Relaxed surfaces of UCoNi (Imma)

Miller indices refer to the conventional cell with roughly a = 4.9 Å, b = 5.0 Å, c = 7.0 Å. A slab's termination, or an adsorbate's site, needn't be the most stable one. Unless it was free, the lattice is the bulk crystal's, which may come from another functional.

A (101) slab (16 Co, 16 Ni and 16 U atoms), relaxed in RPBE with the first 24 atoms held:
48
Lattice="5.1071 0 0 0 17.0759 0 0 0 21.9491" pbc="T T F"
Ni 3.83 3.307 6.396
Ni 1.277 7.578 6.4
Ni 3.83 11.845 6.396
Ni 1.277 16.116 6.4
Co 0.002 1.088 6.748
Co 2.552 1.088 6.748
Co 2.554 5.351 6.746
Co 5.106 5.351 6.746
Co 0.002 9.625 6.748
Co 2.552 9.625 6.748
Co 2.554 13.889 6.746
Co 5.106 13.889 6.746
U 1.277 3.632 7.92
U 3.83 7.897 7.925
U 1.277 12.17 7.92
U 3.83 16.435 7.925
Ni 3.83 2.273 8.459
Ni 1.277 6.542 8.459
Ni 3.83 10.811 8.459
Ni 1.277 15.08 8.459
U 1.277 0.915 8.998
U 3.83 5.187 8.993
U 1.277 9.453 8.998
U 3.83 13.725 8.993
Co 2.557 3.093 10.44
Co 5.103 3.093 10.44
Co 2.56 7.357 10.449
Co 5.101 7.357 10.449
Co 2.557 11.631 10.44
Co 5.103 11.631 10.44
Co 2.56 15.895 10.449
Co 5.101 15.895 10.449
Ni 3.83 0.928 10.466
Ni 1.277 5.198 10.481
Ni 3.83 9.466 10.466
Ni 1.277 13.736 10.481
U 1.277 1.072 12.039
U 1.277 9.61 12.039
U 3.83 5.1 12.228
U 3.83 13.638 12.228
Ni 1.277 3.781 12.461
Ni 3.83 8.048 12.459
Ni 1.277 12.319 12.461
Ni 3.83 16.586 12.459
U 1.277 6.767 12.748
U 1.277 15.305 12.748
U 3.83 2.33 12.847
U 3.83 10.868 12.847

A (101) slab (16 Co, 16 Ni and 16 U atoms), relaxed in RPBE with the first 24 atoms held:
48
Lattice="5.1071 0 0 0 17.0759 0 0 0 21.9491" pbc="T T F"
U 3.83 2.283 6.597
U 3.83 10.821 6.597
U 1.277 6.724 6.698
U 1.277 15.261 6.698
Ni 1.277 3.756 6.99
Ni 3.83 8.008 6.999
Ni 1.277 12.293 6.99
Ni 3.83 16.546 6.999
U 3.83 5.054 7.233
U 3.83 13.592 7.233
U 1.277 1.022 7.404
U 1.277 9.56 7.404
Ni 3.83 0.897 8.994
Co 0 3.028 8.99
Co 2.554 3.028 8.99
Ni 1.277 5.166 8.994
Co 0 7.303 8.998
Co 2.554 7.303 8.998
Ni 3.83 9.435 8.994
Co 0 11.566 8.99
Co 2.554 11.566 8.99
Ni 1.277 13.704 8.994
Co 0 15.841 8.998
Co 2.554 15.841 8.998
U 1.277 0.84 10.278
U 3.83 5.125 10.265
U 1.277 9.378 10.278
U 3.83 13.663 10.265
Ni 3.83 2.259 10.966
Ni 1.277 6.512 10.975
Ni 3.83 10.797 10.966
Ni 1.277 15.049 10.975
U 1.277 3.482 11.944
U 1.277 12.02 11.944
U 3.83 7.735 11.971
U 3.83 16.273 11.971
Co 0.015 0.965 12.653
Co 2.538 0.965 12.653
Co 2.57 5.245 12.678
Co 5.091 5.245 12.678
Co 0.015 9.503 12.653
Co 2.538 9.503 12.653
Co 2.57 13.783 12.678
Co 5.091 13.783 12.678
Ni 3.83 3.173 13.094
Ni 1.277 7.437 13.106
Ni 3.83 11.711 13.094
Ni 1.277 15.975 13.106

A (101) slab with C added as an adsorbate (1 C, 16 Co, 16 Ni and 16 U atoms, net moment 1.5 μB), relaxed in RPBE with the first 24 atoms held:
49
Lattice="5.1071 0 0 0 17.0759 0 0 0 21.9491" pbc="T T F"
U 3.83 2.283 6.597
U 3.83 10.821 6.597
U 1.277 6.724 6.698
U 1.277 15.261 6.698
Ni 1.277 3.756 6.99
Ni 3.83 8.008 6.999
Ni 1.277 12.293 6.99
Ni 3.83 16.546 6.999
U 3.83 5.054 7.233
U 3.83 13.592 7.233
U 1.277 1.022 7.404
U 1.277 9.56 7.404
Ni 3.83 0.897 8.994
Co 0 3.028 8.99
Co 2.554 3.028 8.99
Ni 1.277 5.166 8.994
Co 0 7.303 8.998
Co 2.554 7.303 8.998
Ni 3.83 9.435 8.994
Co 0 11.566 8.99
Co 2.554 11.566 8.99
Ni 1.277 13.704 8.994
Co 0 15.841 8.998
Co 2.554 15.841 8.998
U 1.277 0.865 10.294
U 3.83 5.129 10.303
U 1.277 9.37 10.284
U 3.83 13.678 10.271
Ni 3.83 2.264 10.95
Ni 3.83 10.824 10.941
Ni 1.277 6.511 11.025
Ni 1.277 15.073 10.97
U 1.277 3.545 11.794
U 3.83 7.646 11.94
U 1.277 12.044 12.003
U 3.83 16.336 11.998
Co 0.004 9.529 12.58
Co 2.55 9.529 12.58
Co 0.01 1.048 12.677
Co 2.544 1.048 12.677
Co 2.57 13.842 12.679
Co 5.091 13.842 12.679
Ni 3.83 3.285 13.031
Co 2.603 5.381 12.979
Co 5.057 5.381 12.979
Ni 3.83 11.762 13.056
Ni 1.277 16.047 13.086
Ni 1.277 7.59 13.268
C 1.277 5.942 14.024
